Relaxed structures from a DFT study of Zr on Co's site in CoSi (P213)

They can include metastable forms and reference structures, such as a clean host or a free molecule. Learned potentials proposed many of the starting structures, and made any amorphous part.

A periodic cell (Co63Si64Zr, net moment 2.2 μB), relaxed in r2SCAN:
128
Lattice="0 8.764 8.764 8.764 0 8.764 8.764 8.764 0" pbc="T T T"
Co 5.026 5.03 0.641
Zr 0.668 0.668 0.668
Co 3.787 2.888 1.554
Co 8.115 7.224 1.56
Co 5.939 3.754 2.839
Co 10.338 8.172 2.777
Co 1.554 3.787 2.888
Si 5.067 5.892 2.884
Co 5.885 8.101 2.869
Si 9.46 10.391 3.118
Si 3.713 3.713 3.713
Co 7.218 5.947 3.735
Si 8.08 8.111 3.677
Co 2.888 1.554 3.787
Co 2.839 5.939 3.754
Co 7.189 10.328 3.771
Co 5.03 0.641 5.026
Co 0.641 5.026 5.03
Co 5.031 5.031 5.031
Co 9.403 5.031 5.017
Co 5.017 9.403 5.031
Si 5.892 2.884 5.067
Si 5.885 7.257 5.079
Si 10.266 7.252 5.071
Co 9.407 9.384 5.077
Si 10.301 11.658 5.112
Co 3.754 2.839 5.939
Co 8.101 2.869 5.885
Si 2.884 5.067 5.892
Si 7.257 5.079 5.885
Co 3.735 7.218 5.947
Co 8.121 7.22 5.927
Co 12.502 7.205 5.931
Si 7.248 9.442 5.901
Si 11.655 9.444 5.911
Co 8.125 11.588 5.933
Co 5.947 3.735 7.218
Co 10.328 3.771 7.189
Si 9.442 5.901 7.248
Co 1.56 8.115 7.224
Co 5.927 8.121 7.22
Co 10.312 8.119 7.216
Co 14.661 8.117 7.186
Si 13.824 10.271 7.249
Co 5.931 12.502 7.205
Co 10.318 12.495 7.222
Si 5.079 5.885 7.257
Si 5.071 10.266 7.252
Si 9.447 10.269 7.271
Si 9.441 14.622 7.251
Co 7.224 1.56 8.115
Si 8.111 3.677 8.08
Co 2.869 5.885 8.101
Co 7.22 5.927 8.121
Co 11.588 5.933 8.125
Si 3.677 8.08 8.111
Si 8.077 8.077 8.077
Si 12.448 8.07 8.074
Co 7.216 10.312 8.119
Co 11.595 10.314 8.126
Si 8.074 12.448 8.07
Si 12.472 12.45 8.079
Co 7.186 14.661 8.117
Co 2.777 10.338 8.172
Co 5.031 5.017 9.403
Co 9.384 5.077 9.407
Si 5.901 7.248 9.442
Si 10.269 7.271 9.447
Si 14.622 7.251 9.441
Co 5.077 9.407 9.384
Co 9.403 9.403 9.403
Co 13.739 9.411 9.39
Si 10.273 11.624 9.45
Si 14.639 11.646 9.436
Si 5.911 11.655 9.444
Co 9.39 13.739 9.411
Si 10.391 3.118 9.46
Si 10.303 15.803 9.459
Co 8.172 2.777 10.338
Si 7.252 5.071 10.266
Si 11.658 5.112 10.301
Co 3.771 7.189 10.328
Co 8.119 7.216 10.312
Co 12.495 7.222 10.318
Si 7.271 9.447 10.269
Si 11.624 9.45 10.273
Si 15.803 9.459 10.303
Co 8.126 11.595 10.314
Co 12.503 11.591 10.315
Si 7.249 13.824 10.271
Si 11.663 13.8 10.277
Si 3.118 9.46 10.391
Co 5.933 8.125 11.588
Co 10.314 8.126 11.595
Si 9.45 10.273 11.624
Co 10.315 12.503 11.591
Co 14.711 12.496 11.583
Si 9.436 14.639 11.646
Si 13.839 14.64 11.637
Si 9.444 5.911 11.655
Si 5.112 10.301 11.658
Si 13.8 10.277 11.663
Si 8.07 8.074 12.448
Si 8.079 12.472 12.45
Co 7.205 5.931 12.502
Si 12.45 8.079 12.472
Co 7.222 10.318 12.495
Co 11.591 10.315 12.503
Si 12.46 12.46 12.46
Si 16.824 12.49 12.48
Co 11.583 14.711 12.496
Si 12.48 16.824 12.49
Co 9.411 9.39 13.739
Si 10.271 7.249 13.824
Si 14.64 11.637 13.839
Si 10.277 11.663 13.8
Co 13.778 13.778 13.778
Si 14.643 16.013 13.817
Si 7.251 9.441 14.622
Si 11.646 9.436 14.639
Si 11.637 13.839 14.64
Si 16.013 13.817 14.643
Co 8.117 7.186 14.661
Co 12.496 11.583 14.711
Si 9.459 10.303 15.803
Si 13.817 14.643 16.013
Si 12.49 12.48 16.824
Si 16.759 16.759 16.759
